Relaxed surfaces of Ga3IrRu3Si2 (I4mm)

Miller indices refer to the conventional cell with roughly a = 3.0 Å, c = 25.6 Å. A slab's termination, or an adsorbate's site, needn't be the most stable one. Unless it was free, the lattice is the bulk crystal's, which may come from another functional.

A (001) slab (12 Ga, 4 Ir, 12 Ru and 8 Si atoms, net moment 0.5 μB), relaxed in r2SCAN with the first 19 atoms held:
36
Lattice="4.3372 0 0 0 4.3372 0 0 0 40.0544" pbc="T T F"
Ga 0 0 6.137
Ir 2.169 0 7.435
Ir 0 2.169 7.435
Ga 2.169 2.169 8.752
Ga 0 0 8.924
Ru 2.169 0 10.368
Ru 0 2.169 10.368
Ga 0 0 11.719
Ga 2.169 2.169 11.719
Ru 2.169 0 13.466
Ru 0 2.169 13.466
Si 0 0 14.547
Si 2.169 2.169 14.547
Si 2.169 0 15.984
Si 0 2.169 15.984
Ru 0 0 17.078
Ru 2.169 2.169 17.078
Ga 2.169 0 18.777
Ga 0 2.169 18.777
Ir 0 0 20.171
Ir 2.169 2.169 20.171
Ga 2.169 0 21.763
Ga 0 2.169 21.763
Ru 0 0 23.183
Ru 2.169 2.169 23.182
Ga 2.169 0 24.546
Ga 0 2.169 24.546
Ru 0 0 26.274
Ru 2.169 2.169 26.258
Si 2.169 0 27.382
Si 0 2.169 27.382
Si 2.169 2.169 28.764
Si 0 0 28.867
Ru 2.169 0 29.847
Ru 0 2.169 29.847
Ga 2.169 2.169 31.385

A (001) slab (12 Ga, 4 Ir, 12 Ru and 8 Si atoms, net moment 0.5 μB), relaxed in r2SCAN with the first 19 atoms held:
36
Lattice="4.3372 0 0 0 4.3372 0 0 0 40.0544" pbc="T T F"
Ga 2.169 2.169 6.174
Ru 2.169 0 7.713
Ru 0 2.169 7.713
Si 0 0 8.694
Si 2.169 2.169 8.791
Si 2.169 0 10.19
Si 0 2.169 10.19
Ru 0 0 11.271
Ru 2.169 2.169 11.271
Ga 2.169 0 13.018
Ga 0 2.169 13.018
Ru 0 0 14.369
Ru 2.169 2.169 14.369
Ga 2.169 0 15.797
Ga 0 2.169 15.797
Ir 0 0 17.378
Ir 2.169 2.169 17.378
Ga 2.169 0 18.777
Ga 0 2.169 18.777
Ru 0 0 20.473
Ru 2.169 2.169 20.473
Si 2.169 0 21.572
Si 0 2.169 21.572
Si 0 0 23.006
Si 2.169 2.169 23.008
Ru 2.169 0 24.079
Ru 0 2.169 24.079
Ga 0 0 25.829
Ga 2.169 2.169 25.866
Ru 2.169 0 27.132
Ru 0 2.169 27.132
Ga 0 0 28.596
Ga 2.169 2.169 28.774
Ir 2.169 0 30.08
Ir 0 2.169 30.08
Ga 0 0 31.38

A (001) slab with H added as an adsorbate (24 Ga, 1 H, 8 Ir, 24 Ru and 16 Si atoms, net moment 1 μB), relaxed in r2SCAN with the first 38 atoms held:
73
Lattice="4.3372 4.3372 0 -4.3372 4.3372 0 0 0 40.0544" pbc="T T F"
Ga 0 0 6.137
Ga 0 4.337 6.137
Ir 0 2.169 7.435
Ir -2.169 4.337 7.435
Ir 2.169 4.337 7.435
Ir 0 6.506 7.435
Ga -2.169 2.169 8.752
Ga 2.169 2.169 8.752
Ga 0 0 8.924
Ga 0 4.337 8.924
Ru 0 2.169 10.368
Ru -2.169 4.337 10.368
Ru 2.169 4.337 10.368
Ru 0 6.506 10.368
Ga 0 0 11.719
Ga -2.169 2.169 11.719
Ga 2.169 2.169 11.719
Ga 0 4.337 11.719
Ru 0 2.169 13.466
Ru -2.169 4.337 13.466
Ru 2.169 4.337 13.466
Ru 0 6.506 13.466
Si 0 0 14.547
Si -2.169 2.169 14.547
Si 2.169 2.169 14.547
Si 0 4.337 14.547
Si 0 2.169 15.984
Si -2.169 4.337 15.984
Si 2.169 4.337 15.984
Si 0 6.506 15.984
Ru 0 0 17.078
Ru -2.169 2.169 17.078
Ru 2.169 2.169 17.078
Ru 0 4.337 17.078
Ga 0 2.169 18.777
Ga -2.169 4.337 18.777
Ga 2.169 4.337 18.777
Ga 0 6.506 18.777
Ir 0 0 20.166
Ir -2.169 2.168 20.165
Ir 2.169 2.168 20.165
Ir 0 4.337 20.165
Ga -0.004 2.176 21.764
Ga -2.172 4.345 21.764
Ga 2.165 4.345 21.764
Ga -0.004 6.513 21.764
Ru -0.005 0.01 23.18
Ru -2.173 2.178 23.179
Ru 2.163 2.179 23.179
Ru -0.005 4.347 23.18
Ga -0.005 2.18 24.535
Ga -2.174 4.349 24.536
Ga 2.163 4.349 24.536
Ga -0.005 6.517 24.535
Ru -0.007 0.024 26.271
Ru -2.175 2.192 26.257
Ru 2.162 2.192 26.258
Ru -0.007 4.359 26.271
Si -0.008 2.192 27.377
Si -2.176 4.359 27.379
Si 2.161 4.36 27.379
Si -0.006 6.528 27.355
Si -2.184 2.192 28.764
Si 2.166 2.192 28.764
Si -0.007 0.02 28.856
Si -0.007 4.364 28.857
Ru -0.005 2.192 29.838
Ru -2.176 4.359 29.844
Ru 2.161 4.362 29.844
Ru -0.012 6.53 29.899
Ga -2.123 2.191 31.403
Ga 2.11 2.191 31.407
H -0.068 6.53 31.579

A (001) slab with H added as an adsorbate (24 Ga, 1 H, 8 Ir, 24 Ru and 16 Si atoms, net moment 1 μB), relaxed in r2SCAN with the first 38 atoms held:
73
Lattice="4.3372 4.3372 0 -4.3372 4.3372 0 0 0 40.0544" pbc="T T F"
Ga -2.169 2.169 6.174
Ga 2.169 2.169 6.174
Ru 0 2.169 7.713
Ru -2.169 4.337 7.713
Ru 2.169 4.337 7.713
Ru 0 6.506 7.713
Si 0 0 8.694
Si 0 4.337 8.694
Si -2.169 2.169 8.791
Si 2.169 2.169 8.791
Si 0 2.169 10.19
Si -2.169 4.337 10.19
Si 2.169 4.337 10.19
Si 0 6.506 10.19
Ru 0 0 11.271
Ru -2.169 2.169 11.271
Ru 2.169 2.169 11.271
Ru 0 4.337 11.271
Ga 0 2.169 13.018
Ga -2.169 4.337 13.018
Ga 2.169 4.337 13.018
Ga 0 6.506 13.018
Ru 0 0 14.369
Ru -2.169 2.169 14.369
Ru 2.169 2.169 14.369
Ru 0 4.337 14.369
Ga 0 2.169 15.797
Ga -2.169 4.337 15.797
Ga 2.169 4.337 15.797
Ga 0 6.506 15.797
Ir 0 0 17.378
Ir -2.169 2.169 17.378
Ir 2.169 2.169 17.378
Ir 0 4.337 17.378
Ga 0 2.169 18.777
Ga -2.169 4.337 18.777
Ga 2.169 4.337 18.777
Ga 0 6.506 18.777
Ru 2.165 2.165 20.477
Ru -0.003 4.334 20.478
Ru 4.335 4.335 20.478
Ru 2.166 6.503 20.477
Si -0.003 2.166 21.574
Si -2.172 4.334 21.574
Si 2.166 4.334 21.573
Si -0.003 6.503 21.573
Si 2.167 2.167 23.01
Si -0.002 4.335 23.007
Si 4.333 4.333 23.007
Si 2.165 6.502 23.009
Ru -0.003 2.166 24.085
Ru -2.172 4.335 24.085
Ru 2.166 4.334 24.079
Ru -0.003 6.503 24.079
Ga -0.011 4.326 25.831
Ga 4.33 4.33 25.833
Ga 2.154 2.154 25.865
Ga 2.159 6.496 25.861
Ru 2.157 4.326 27.123
Ru -0.011 6.494 27.123
Ru -0.011 2.161 27.155
Ru -2.176 4.326 27.155
Ga -0.012 4.325 28.609
Ga 4.334 4.334 28.597
Ga 2.141 6.478 28.727
Ga 2.145 2.145 28.767
Ir 2.175 4.308 30.072
Ir -0.03 6.512 30.072
Ir -0.049 2.145 30.163
Ir -2.192 4.288 30.163
H -1.382 2.955 31.029
Ga 4.304 4.304 31.424
Ga 0.112 4.45 31.425

A (001) slab with H added as an adsorbate (24 Ga, 1 H, 8 Ir, 24 Ru and 16 Si atoms, net moment 1 μB), relaxed in r2SCAN with the first 38 atoms held:
73
Lattice="4.3372 4.3372 0 -4.3372 4.3372 0 0 0 40.0544" pbc="T T F"
Ga -2.169 2.169 6.174
Ga 2.169 2.169 6.174
Ru 0 2.169 7.713
Ru -2.169 4.337 7.713
Ru 2.169 4.337 7.713
Ru 0 6.506 7.713
Si 0 0 8.694
Si 0 4.337 8.694
Si -2.169 2.169 8.791
Si 2.169 2.169 8.791
Si 0 2.169 10.19
Si -2.169 4.337 10.19
Si 2.169 4.337 10.19
Si 0 6.506 10.19
Ru 0 0 11.271
Ru -2.169 2.169 11.271
Ru 2.169 2.169 11.271
Ru 0 4.337 11.271
Ga 0 2.169 13.018
Ga -2.169 4.337 13.018
Ga 2.169 4.337 13.018
Ga 0 6.506 13.018
Ru 0 0 14.369
Ru -2.169 2.169 14.369
Ru 2.169 2.169 14.369
Ru 0 4.337 14.369
Ga 0 2.169 15.797
Ga -2.169 4.337 15.797
Ga 2.169 4.337 15.797
Ga 0 6.506 15.797
Ir 0 0 17.378
Ir -2.169 2.169 17.378
Ir 2.169 2.169 17.378
Ir 0 4.337 17.378
Ga 0 2.169 18.777
Ga -2.169 4.337 18.777
Ga 2.169 4.337 18.777
Ga 0 6.506 18.777
Ru 0 0 20.476
Ru -2.169 2.168 20.476
Ru 2.169 2.169 20.476
Ru 0 4.337 20.476
Si 0 2.169 21.575
Si -2.169 4.337 21.574
Si 2.169 4.337 21.575
Si 0 6.506 21.575
Si 0 0 23.008
Si -2.169 2.169 23.011
Si 2.169 2.168 23.011
Si 0 4.337 23.008
Ru 0 2.169 24.081
Ru -2.169 4.337 24.08
Ru 2.169 4.337 24.084
Ru 0 6.506 24.081
Ga 0.001 0 25.831
Ga -0.001 4.337 25.831
Ga -2.169 2.17 25.87
Ga -2.169 6.504 25.87
Ru 0 2.169 27.138
Ru 2.169 4.337 27.13
Ru 0 6.506 27.138
Ru -2.169 4.337 27.167
Ga -4.323 4.337 28.599
Ga -0.014 4.337 28.599
Ga -2.169 2.189 28.782
Ga -2.169 6.486 28.782
Ir 0 2.169 30.095
Ir 2.169 4.337 30.067
Ir 0 6.506 30.095
Ir -2.169 4.337 30.194
Ga 0.068 4.337 31.384
Ga 4.27 4.337 31.384
H -2.169 4.337 31.814

A (001) slab with CO added as an adsorbate (1 C, 24 Ga, 8 Ir, 1 O, 24 Ru and 16 Si atoms, net moment 0.9 μB), relaxed in r2SCAN with the first 38 atoms held:
74
Lattice="4.3372 4.3372 0 -4.3372 4.3372 0 0 0 40.0544" pbc="T T F"
Ga -2.169 2.169 6.174
Ga 2.169 2.169 6.174
Ru 0 2.169 7.713
Ru -2.169 4.337 7.713
Ru 2.169 4.337 7.713
Ru 0 6.506 7.713
Si 0 0 8.694
Si 0 4.337 8.694
Si -2.169 2.169 8.791
Si 2.169 2.169 8.791
Si 0 2.169 10.19
Si -2.169 4.337 10.19
Si 2.169 4.337 10.19
Si 0 6.506 10.19
Ru 0 0 11.271
Ru -2.169 2.169 11.271
Ru 2.169 2.169 11.271
Ru 0 4.337 11.271
Ga 0 2.169 13.018
Ga -2.169 4.337 13.018
Ga 2.169 4.337 13.018
Ga 0 6.506 13.018
Ru 0 0 14.369
Ru -2.169 2.169 14.369
Ru 2.169 2.169 14.369
Ru 0 4.337 14.369
Ga 0 2.169 15.797
Ga -2.169 4.337 15.797
Ga 2.169 4.337 15.797
Ga 0 6.506 15.797
Ir 0 0 17.378
Ir -2.169 2.169 17.378
Ir 2.169 2.169 17.378
Ir 0 4.337 17.378
Ga 0 2.169 18.777
Ga -2.169 4.337 18.777
Ga 2.169 4.337 18.777
Ga 0 6.506 18.777
Ru 0 0 20.477
Ru -2.168 2.169 20.477
Ru 2.169 2.169 20.476
Ru 0 4.337 20.477
Si 0 2.169 21.578
Si -2.169 4.337 21.577
Si 2.169 4.337 21.577
Si 0 6.506 21.575
Si 0 0 23.01
Si -2.169 2.169 23.013
Si 2.168 2.169 23.014
Si 0 4.337 23.01
Ru 0 2.169 24.094
Ru -2.168 4.337 24.081
Ru 2.169 4.337 24.081
Ru 0 6.506 24.074
Ga -0.004 0.015 25.836
Ga -0.004 4.322 25.836
Ga -2.16 2.169 25.869
Ga 2.148 2.169 25.878
Ru -2.173 4.334 27.135
Ru 2.165 4.34 27.135
Ru -0.001 6.506 27.096
Ru -0.007 2.169 27.269
Ga -0.001 0.011 28.601
Ga -0.001 4.326 28.601
Ga -2.168 2.169 28.758
Ga 2.097 2.169 28.77
Ir -0.039 6.506 29.993
Ir 2.171 4.32 30.098
Ir -2.167 4.354 30.098
Ir -0.113 2.169 30.39
Ga 0.057 4.565 31.418
Ga 0.057 8.447 31.418
C -0.596 2.169 32.176
O -0.937 2.169 33.283

A (001) slab with CO added as an adsorbate (1 C, 24 Ga, 8 Ir, 1 O, 24 Ru and 16 Si atoms, net moment 1 μB), relaxed in r2SCAN with the first 38 atoms held:
74
Lattice="4.3372 4.3372 0 -4.3372 4.3372 0 0 0 40.0544" pbc="T T F"
Ga -2.169 2.169 6.174
Ga 2.169 2.169 6.174
Ru 0 2.169 7.713
Ru -2.169 4.337 7.713
Ru 2.169 4.337 7.713
Ru 0 6.506 7.713
Si 0 0 8.694
Si 0 4.337 8.694
Si -2.169 2.169 8.791
Si 2.169 2.169 8.791
Si 0 2.169 10.19
Si -2.169 4.337 10.19
Si 2.169 4.337 10.19
Si 0 6.506 10.19
Ru 0 0 11.271
Ru -2.169 2.169 11.271
Ru 2.169 2.169 11.271
Ru 0 4.337 11.271
Ga 0 2.169 13.018
Ga -2.169 4.337 13.018
Ga 2.169 4.337 13.018
Ga 0 6.506 13.018
Ru 0 0 14.369
Ru -2.169 2.169 14.369
Ru 2.169 2.169 14.369
Ru 0 4.337 14.369
Ga 0 2.169 15.797
Ga -2.169 4.337 15.797
Ga 2.169 4.337 15.797
Ga 0 6.506 15.797
Ir 0 0 17.378
Ir -2.169 2.169 17.378
Ir 2.169 2.169 17.378
Ir 0 4.337 17.378
Ga 0 2.169 18.777
Ga -2.169 4.337 18.777
Ga 2.169 4.337 18.777
Ga 0 6.506 18.777
Ru 0.001 0.003 20.478
Ru -2.166 2.172 20.478
Ru 2.172 2.173 20.478
Ru 0.003 4.342 20.478
Si 0.003 2.172 21.574
Si -2.167 4.341 21.574
Si 2.171 4.341 21.577
Si 0.003 6.509 21.577
Si 0.004 0.006 23.008
Si -2.164 2.175 23.011
Si 2.17 2.172 23.012
Si 0.001 4.34 23.008
Ru 0.003 2.172 24.075
Ru -2.167 4.342 24.075
Ru 2.171 4.342 24.086
Ru 0.002 6.51 24.086
Ga 0.004 0.006 25.836
Ga 0.014 4.352 25.836
Ga -2.161 2.177 25.86
Ga 2.187 2.189 25.872
Ru 0.007 2.182 27.114
Ru -2.156 4.346 27.114
Ru 2.175 4.35 27.191
Ru 0.012 6.514 27.191
Ga 4.332 4.334 28.593
Ga 0.014 4.353 28.614
Ga -2.125 2.216 28.704
Ga 2.228 2.231 28.761
Ir 0.065 2.161 30.046
Ir -2.179 4.405 30.047
Ir 2.148 4.477 30.271
Ir 0.131 6.49 30.269
Ga 0.054 0.059 31.406
Ga -0.271 4.067 31.5
C 1.416 5.757 31.686
O 1.71 6.057 32.795
